Relaxed surfaces of Zr6N5 (C2/m)

Miller indices refer to the conventional cell with roughly a = 5.6 Å, b = 9.8 Å, c = 5.6 Å, beta = 109.7°. A slab's termination, or an adsorbate's site, needn't be the most stable one. Unless it was free, the lattice is the bulk crystal's, which may come from another functional.

A (131) slab with H added as an adsorbate (1 H, 20 N and 24 Zr atoms), relaxed in RPBE with the first 22 atoms held:
45
Lattice="7.3058 0 0 2.9206 8.7931 0 0 0 22.0697" pbc="T T F"
N 5.845 2.948 6.242
N 7.3 7.318 6.244
N 2.945 8.776 6.244
N 2.926 1.469 6.257
N 1.474 4.408 6.268
Zr 5.143 0.739 6.399
Zr 7.974 2.172 6.444
Zr 3.629 3.52 6.429
Zr 6.672 5.083 6.401
Zr 9.394 6.696 6.423
Zr 5.2 8.184 6.442
N 8.039 2.211 8.612
N 3.654 3.672 8.596
Zr 1.491 4.405 8.565
N 6.578 5.12 8.579
N 2.193 6.594 8.601
N 5.098 8.058 8.609
Zr 2.895 1.488 8.681
Zr 5.85 2.988 8.662
Zr 4.36 5.855 8.714
Zr 7.292 7.267 8.661
Zr 2.946 8.776 8.652
Zr 5.137 8.072 10.847
Zr 0.727 2.148 10.907
Zr 3.682 3.647 10.887
Zr 6.547 5.146 10.918
Zr 9.509 6.659 10.905
N 7.301 0.014 10.988
Zr 5.084 0.734 11.004
N 2.923 1.462 10.97
N 5.844 2.923 10.959
N 4.397 5.872 10.955
N 7.306 7.334 10.964
Zr 2.944 1.625 13.136
Zr 5.909 2.961 13.126
Zr 4.295 5.739 13.124
Zr 7.415 7.236 13.14
H 5.116 8.058 13.105
Zr 7.204 0.051 13.164
Zr 8.737 4.398 13.18
N 5.102 0.727 13.305
N 0.731 2.193 13.33
N 3.648 3.668 13.324
N 6.556 5.15 13.33
N 2.196 6.603 13.331

A (131) slab with OH added as an adsorbate (1 H, 20 N, 1 O and 24 Zr atoms), relaxed in RPBE with the first 22 atoms held:
46
Lattice="7.3058 0 0 2.9206 8.7931 0 0 0 22.0697" pbc="T T F"
N 5.845 2.948 6.242
N 7.3 7.318 6.244
N 2.945 8.776 6.244
N 2.926 1.469 6.257
N 1.474 4.408 6.268
Zr 5.143 0.739 6.399
Zr 7.974 2.172 6.444
Zr 3.629 3.52 6.429
Zr 6.672 5.083 6.401
Zr 9.394 6.696 6.423
Zr 5.2 8.184 6.442
N 8.039 2.211 8.612
N 3.654 3.672 8.596
Zr 1.491 4.405 8.565
N 6.578 5.12 8.579
N 2.193 6.594 8.601
N 5.098 8.058 8.609
Zr 2.895 1.488 8.681
Zr 5.85 2.988 8.662
Zr 4.36 5.855 8.714
Zr 7.292 7.267 8.661
Zr 2.946 8.776 8.652
Zr 0.708 2.122 10.915
N 5.844 2.923 10.949
Zr 3.681 3.638 10.886
Zr 6.554 5.155 10.916
Zr 9.514 6.684 10.913
Zr 5.109 8.084 10.882
N 7.3 0.012 11.011
Zr 5.11 0.718 11.009
N 2.926 1.459 10.976
N 4.395 5.868 10.954
N 7.303 7.339 10.955
Zr 2.951 1.625 13.136
Zr 5.91 2.969 13.122
Zr 4.295 5.729 13.115
Zr 7.407 7.22 13.125
Zr 8.73 4.398 13.161
N 5.097 0.73 13.286
N 0.735 2.21 13.291
N 3.646 3.667 13.304
N 6.544 5.155 13.325
N 9.495 6.593 13.303
Zr 7.207 0.059 13.457
O 0.269 0.002 15.447
H 3.112 8.074 16.085

A (10-1) slab with H added as an adsorbate (1 H, 20 N and 24 Zr atoms), relaxed in RPBE with the first 22 atoms held:
45
Lattice="6.5355 0 0 0 9.8071 0 0 0 22.1254" pbc="T T F"
N 1.627 1.636 6.286
N 4.905 1.643 6.264
N 1.631 4.904 6.284
N 1.627 8.171 6.286
N 4.905 8.164 6.264
Zr 3.285 0 6.41
Zr 0.06 3.192 6.43
Zr 3.21 3.165 6.449
Zr 0.06 6.615 6.43
Zr 3.21 6.642 6.449
Zr 6.51 0 6.485
N 0.002 0 8.639
N 3.267 3.287 8.627
N 6.528 3.261 8.607
Zr 1.643 4.904 8.566
N 3.267 6.521 8.627
N 6.528 6.546 8.607
Zr 1.613 1.683 8.704
Zr 4.902 1.668 8.681
Zr 1.613 8.124 8.704
Zr 4.902 8.139 8.681
Zr 4.894 4.904 8.75
Zr 0.005 0 10.879
Zr 3.281 3.228 10.916
Zr 6.527 3.238 10.944
Zr 3.281 6.579 10.916
Zr 6.527 6.569 10.944
N 1.633 1.622 10.995
N 4.902 1.648 11.013
N 4.895 4.904 10.994
N 1.633 8.185 10.995
N 4.902 8.159 11.013
Zr 3.257 0 11.053
H 0.008 0 13.135
Zr 4.927 4.904 13.144
Zr 1.696 1.725 13.172
Zr 4.837 1.702 13.189
Zr 1.61 4.904 13.232
Zr 1.696 8.082 13.172
Zr 4.837 8.105 13.189
N 3.27 3.27 13.336
N 3.27 6.537 13.336
N 3.26 0 13.35
N 6.532 3.268 13.359
N 6.532 6.539 13.359

A (10-1) slab with H added as an adsorbate (1 H, 20 N and 24 Zr atoms), relaxed in RPBE with the first 22 atoms held:
45
Lattice="6.5355 0 0 0 9.8071 0 0 0 22.1254" pbc="T T F"
N 1.627 1.636 6.286
N 4.905 1.643 6.264
N 1.631 4.904 6.284
N 1.627 8.171 6.286
N 4.905 8.164 6.264
Zr 3.285 0 6.41
Zr 0.06 3.192 6.43
Zr 3.21 3.165 6.449
Zr 0.06 6.615 6.43
Zr 3.21 6.642 6.449
Zr 6.51 0 6.485
N 0.002 0 8.639
N 3.267 3.287 8.627
N 6.528 3.261 8.607
Zr 1.643 4.904 8.566
N 3.267 6.521 8.627
N 6.528 6.546 8.607
Zr 1.613 1.683 8.704
Zr 4.902 1.668 8.681
Zr 1.613 8.124 8.704
Zr 4.902 8.139 8.681
Zr 4.894 4.904 8.75
Zr 6.531 0 10.865
Zr 3.288 3.228 10.915
Zr 6.522 3.234 10.948
Zr 3.288 6.58 10.914
Zr 6.522 6.574 10.948
N 1.634 1.619 10.997
N 4.904 1.648 11.022
N 4.9 4.904 10.992
N 1.635 8.188 10.997
N 4.904 8.16 11.022
Zr 3.255 0 11.058
Zr 4.932 4.904 13.142
Zr 4.848 1.644 13.229
Zr 1.69 1.756 13.165
Zr 1.612 4.904 13.228
Zr 1.69 8.052 13.165
Zr 4.848 8.164 13.229
N 3.179 0 13.337
N 3.274 3.266 13.32
N 3.274 6.542 13.32
N 0 3.262 13.367
N 0 6.546 13.368
H 5.904 0.001 14.197

A (10-1) slab with OH added as an adsorbate (1 H, 20 N, 1 O and 24 Zr atoms), relaxed in RPBE with the first 22 atoms held:
46
Lattice="6.5355 0 0 0 9.8071 0 0 0 22.1254" pbc="T T F"
N 1.627 1.636 6.286
N 4.905 1.643 6.264
N 1.631 4.904 6.284
N 1.627 8.171 6.286
N 4.905 8.164 6.264
Zr 3.285 0 6.41
Zr 0.06 3.192 6.43
Zr 3.21 3.165 6.449
Zr 0.06 6.615 6.43
Zr 3.21 6.642 6.449
Zr 6.51 0 6.485
N 0.002 0 8.639
N 3.267 3.287 8.627
N 6.528 3.261 8.607
Zr 1.643 4.904 8.566
N 3.267 6.521 8.627
N 6.528 6.546 8.607
Zr 1.613 1.683 8.704
Zr 4.902 1.668 8.681
Zr 1.613 8.124 8.704
Zr 4.902 8.139 8.681
Zr 4.894 4.904 8.75
Zr 6.511 0.03 10.897
Zr 3.313 3.204 10.93
Zr 3.281 6.586 10.918
Zr 6.53 6.574 10.937
N 1.631 1.624 10.996
N 4.91 1.643 11.044
Zr 6.519 3.222 10.953
N 4.897 4.901 10.973
N 1.63 8.206 10.989
N 4.902 8.171 11.01
Zr 3.268 0.023 11.066
Zr 4.93 4.902 13.137
Zr 1.698 1.759 13.161
Zr 1.619 4.915 13.206
Zr 1.683 8.06 13.151
Zr 4.825 8.074 13.182
N 0.008 3.277 13.329
N 3.277 3.272 13.32
N 3.271 6.532 13.34
N 3.248 9.8 13.326
N 6.522 6.552 13.356
Zr 4.841 1.717 13.495
O 5.111 1.518 15.486
H 4.729 0.956 16.172

A (10-1) slab with OH added as an adsorbate (1 H, 20 N, 1 O and 24 Zr atoms), relaxed in RPBE with the first 22 atoms held:
46
Lattice="6.5355 0 0 0 9.8071 0 0 0 22.1254" pbc="T T F"
N 1.627 1.636 6.286
N 4.905 1.643 6.264
N 1.631 4.904 6.284
N 1.627 8.171 6.286
N 4.905 8.164 6.264
Zr 3.285 0 6.41
Zr 0.06 3.192 6.43
Zr 3.21 3.165 6.449
Zr 0.06 6.615 6.43
Zr 3.21 6.642 6.449
Zr 6.51 0 6.485
N 0.002 0 8.639
N 3.267 3.287 8.627
N 6.528 3.261 8.607
Zr 1.643 4.904 8.566
N 3.267 6.521 8.627
N 6.528 6.546 8.607
Zr 1.613 1.683 8.704
Zr 4.902 1.668 8.681
Zr 1.613 8.124 8.704
Zr 4.902 8.139 8.681
Zr 4.894 4.904 8.75
Zr 6.501 0 10.891
Zr 3.295 3.229 10.926
Zr 6.517 3.231 10.948
Zr 3.295 6.578 10.926
Zr 6.517 6.576 10.948
Zr 3.262 0 11.046
N 1.633 1.613 10.987
N 4.902 1.654 11.038
N 4.905 4.904 10.982
N 1.633 8.194 10.987
N 4.902 8.154 11.039
Zr 1.692 1.764 13.136
Zr 4.929 4.903 13.15
Zr 1.692 8.043 13.136
Zr 1.623 4.904 13.221
N 3.112 0 13.27
Zr 4.861 1.637 13.278
N 3.301 3.252 13.344
N 3.301 6.555 13.344
Zr 4.861 8.17 13.278
N 6.532 3.248 13.373
N 6.532 6.559 13.373
O 5.41 0.001 14.827
H 4.728 0.001 15.527

A (131) slab with Cl added as an adsorbate (1 Cl, 20 N and 24 Zr atoms), relaxed in RPBE with the first 22 atoms held:
45
Lattice="7.3058 0 0 2.9206 8.7931 0 0 0 22.0697" pbc="T T F"
N 5.845 2.948 6.242
N 7.3 7.318 6.244
N 2.945 8.776 6.244
N 2.926 1.469 6.257
N 1.474 4.408 6.268
Zr 5.143 0.739 6.399
Zr 7.974 2.172 6.444
Zr 3.629 3.52 6.429
Zr 6.672 5.083 6.401
Zr 9.394 6.696 6.423
Zr 5.2 8.184 6.442
N 8.039 2.211 8.612
N 3.654 3.672 8.596
Zr 1.491 4.405 8.565
N 6.578 5.12 8.579
N 2.193 6.594 8.601
N 5.098 8.058 8.609
Zr 2.895 1.488 8.681
Zr 5.85 2.988 8.662
Zr 4.36 5.855 8.714
Zr 7.292 7.267 8.661
Zr 2.946 8.776 8.652
Zr 0.725 2.144 10.916
Zr 3.683 3.642 10.878
Zr 6.546 5.151 10.925
Zr 9.509 6.665 10.905
Zr 5.14 8.074 10.852
N 7.3 0.012 10.999
Zr 5.083 0.729 11.004
N 2.925 1.465 10.976
N 5.84 2.922 10.953
N 4.392 5.865 10.963
N 7.311 7.332 10.973
Zr 5.916 2.96 13.121
Zr 4.304 5.752 13.139
Zr 7.226 0.046 13.195
Zr 2.938 1.612 13.153
Zr 8.727 4.4 13.157
Zr 7.395 7.246 13.164
N 5.127 0.73 13.296
N 0.737 2.197 13.331
N 3.647 3.67 13.281
N 6.544 5.148 13.33
N 9.474 6.607 13.309
Cl 5.061 8.078 14.945

A (10-1) slab with Cl added as an adsorbate (1 Cl, 20 N and 24 Zr atoms), relaxed in RPBE with the first 22 atoms held:
45
Lattice="6.5355 0 0 0 9.8071 0 0 0 22.1254" pbc="T T F"
N 1.627 1.636 6.286
N 4.905 1.643 6.264
N 1.631 4.904 6.284
N 1.627 8.171 6.286
N 4.905 8.164 6.264
Zr 3.285 0 6.41
Zr 0.06 3.192 6.43
Zr 3.21 3.165 6.449
Zr 0.06 6.615 6.43
Zr 3.21 6.642 6.449
Zr 6.51 0 6.485
N 0.002 0 8.639
N 3.267 3.287 8.627
N 6.528 3.261 8.607
Zr 1.643 4.904 8.566
N 3.267 6.521 8.627
N 6.528 6.546 8.607
Zr 1.613 1.683 8.704
Zr 4.902 1.668 8.681
Zr 1.613 8.124 8.704
Zr 4.902 8.139 8.681
Zr 4.894 4.904 8.75
Zr 0.008 0 10.883
Zr 3.283 3.227 10.911
Zr 3.282 6.58 10.911
N 1.638 1.623 11.002
N 4.899 1.646 11.018
Zr 6.526 3.232 10.954
N 4.897 4.904 10.987
Zr 6.526 6.575 10.954
N 1.638 8.184 11.003
N 4.899 8.161 11.018
Zr 3.257 0 11.066
Zr 4.939 4.904 13.132
Zr 1.686 1.719 13.191
Zr 4.847 1.692 13.213
Zr 1.607 4.903 13.205
Zr 1.686 8.088 13.192
Zr 4.848 8.116 13.214
N 3.263 0 13.349
N 3.276 3.251 13.306
N 3.276 6.557 13.307
N 6.529 3.272 13.36
N 6.529 6.534 13.36
Cl 6.511 9.805 15.001

A (021) slab (15 N and 18 Zr atoms), relaxed in r2SCAN:
33
Lattice="5.6331 0 0 0.928 7.1943 0 0 0 25.0939" pbc="T T F"
Zr 2.616 2.429 7.648
N 1.726 0.547 7.823
Zr 1.867 5.745 8.203
N 0.967 3.548 8.338
Zr 5.569 1.489 8.644
N 5.686 6.559 8.962
Zr 4.813 4.465 9.223
N 3.71 2.446 9.538
Zr 2.933 0.306 9.794
N 2.81 5.481 10.124
Zr 1.91 3.459 10.451
Zr 0.91 6.428 11.121
N 5.617 4.4 11.349
Zr 4.613 2.35 11.666
N 3.768 0.252 11.937
Zr 3.71 5.419 12.155
N 2.817 3.296 12.547
Zr 1.923 1.172 12.939
N 1.865 6.34 13.157
Zr 1.02 4.241 13.428
N 5.649 2.192 13.745
Zr 4.724 0.163 13.972
Zr 3.723 3.133 14.643
N 2.823 1.111 14.97
Zr 2.7 6.285 15.3
N 1.923 4.145 15.555
Zr 0.82 2.127 15.871
N 5.58 0.033 16.132
Zr 5.697 5.102 16.45
N 4.667 3.044 16.756
Zr 3.766 0.846 16.891
N 3.907 6.044 17.271
Zr 3.017 4.162 17.446

A (11-1) slab (30 N and 36 Zr atoms), relaxed in r2SCAN:
66
Lattice="5.6253 0 0 -1.8755 12.4183 0 0 0 27.477" pbc="T T F"
N -1.611 12.341 7.68
Zr 1.873 1.051 8.335
Zr 2.894 4.194 8.343
Zr -0.919 10.493 8.305
Zr 3.858 7.325 8.392
N 3.765 2.293 8.871
N 4.667 5.353 8.859
N 0.02 8.436 8.855
N 0.916 11.559 8.923
Zr 4.711 0.288 9.357
Zr 0.941 6.471 9.491
Zr -0.057 3.428 9.594
Zr 1.79 9.576 9.59
N 0.915 1.393 10.216
N 2.814 7.619 10.25
N 3.752 10.735 10.229
N 1.908 4.495 10.264
Zr 2.765 2.566 10.973
Zr 3.692 5.641 10.985
Zr -0.965 8.775 10.977
Zr -0.06 11.829 11.005
N 4.695 3.632 11.638
N 0.961 9.872 11.633
Zr 0.068 1.685 12.343
Zr 0.962 4.756 12.364
Zr 1.953 7.904 12.353
Zr 2.844 10.959 12.364
N 1.845 2.827 13.069
N 2.788 5.916 13.075
N 3.725 9.036 13.07
N -0.968 12.127 13.08
Zr 3.772 3.941 13.653
Zr 0.024 10.148 13.654
Zr 2.764 0.843 13.823
Zr -0.984 7.05 13.824
N 4.689 1.955 14.407
N 0 5.075 14.402
N 0.944 8.164 14.408
N 1.881 11.283 14.397
Zr 5.57 0.032 15.113
Zr 0.836 3.087 15.124
Zr 1.826 6.235 15.113
Zr 2.721 9.306 15.134
N 1.827 1.119 15.845
N 3.719 7.359 15.839
Zr 3.754 2.216 16.5
Zr 4.722 5.35 16.492
Zr 0.023 8.425 16.504
Zr 0.973 11.58 16.472
N 4.662 0.257 17.248
N -0.026 3.372 17.227
N 0.88 6.496 17.213
N 1.874 9.598 17.261
Zr 0.998 1.415 17.887
Zr 2.846 7.563 17.883
Zr 1.847 4.52 17.986
Zr 3.703 10.703 18.12
N 2.769 2.555 18.622
N 3.747 5.638 18.618
N -0.977 8.698 18.606
N -0.003 11.85 18.554
Zr 4.556 3.666 19.085
Zr -0.105 6.797 19.134
Zr 0.915 9.94 19.142
Zr 3.708 0.498 19.172
N 2.524 11.069 19.797

A (13-1) slab (20 N and 24 Zr atoms), relaxed in r2SCAN:
44
Lattice="6.4861 0 0 1.6079 8.4446 0 0 0 25.5226" pbc="T T F"
Zr 4.815 4.739 7.682
Zr 1.628 4.759 7.727
Zr 3.225 7.489 7.706
N 3.256 3.738 8.736
N 6.452 3.773 8.742
N 1.619 6.625 8.753
N 4.801 6.577 8.81
N 1.621 0.768 8.872
Zr 1.604 2.667 9.934
Zr 4.861 2.889 10.115
Zr 6.447 5.727 10.069
Zr 1.614 8.362 10.145
Zr 3.214 5.616 10.193
Zr 4.838 8.399 10.155
N 3.231 1.856 11.406
N 6.492 1.869 11.41
N 3.243 7.551 11.441
N 4.887 4.643 11.456
N 6.454 7.513 11.502
Zr 1.595 1.011 12.72
Zr 4.895 0.973 12.686
Zr 4.852 6.475 12.699
Zr 3.265 3.676 12.803
Zr 6.451 3.714 12.836
Zr 1.616 6.656 12.824
N 6.5 5.618 14.02
N 6.459 0.044 14.066
N 1.629 2.831 14.117
N 4.854 2.818 14.113
N 3.225 5.58 14.082
Zr 3.254 7.515 15.33
Zr 6.485 1.797 15.407
Zr 1.63 4.732 15.367
Zr 4.854 4.769 15.378
Zr 6.507 7.404 15.454
Zr 3.256 2.02 15.588
N 3.239 3.919 16.651
N 1.667 6.555 16.713
N 1.604 0.949 16.786
N 4.894 0.914 16.781
N 4.849 6.506 16.77
Zr 3.243 5.643 17.817
Zr 1.653 8.392 17.841
Zr 4.839 8.372 17.795

A (11-1) slab (15 N and 18 Zr atoms), relaxed in r2SCAN with the first 11 atoms held:
33
Lattice="5.6253 0 0 1.8749 6.2092 0 0 0 26.7662" pbc="T T F"
Zr 1.913 1.087 11.674
Zr 2.873 4.243 11.659
N 3.767 2.25 12.344
N 4.69 5.359 12.337
Zr 4.716 0.272 12.958
Zr 5.589 3.392 13.098
N 0.913 1.413 13.711
N 1.865 4.514 13.718
Zr 2.767 2.576 14.382
Zr 3.681 5.63 14.396
N 4.68 3.664 15.107
Zr 3.805 0.541 7.636
Zr 4.757 3.643 7.681
N 5.617 1.682 8.151
N 6.569 4.802 8.157
Zr 1.876 2.819 8.772
Zr 2.747 5.947 8.866
N 2.826 0.837 9.564
N 3.745 3.954 9.554
Zr 4.623 1.965 10.268
Zr 5.592 5.111 10.259
N 1.894 6.204 10.934
Zr 5.67 1.695 15.757
Zr 6.591 4.755 15.793
N 1.854 2.804 16.533
N 2.82 5.926 16.544
Zr 3.818 3.934 17.139
Zr 2.767 0.827 17.403
N 4.696 1.966 17.825
N 5.574 5.067 17.894
Zr 5.602 0.044 18.433
Zr 6.521 3.049 18.461
N 1.576 1.198 19.08
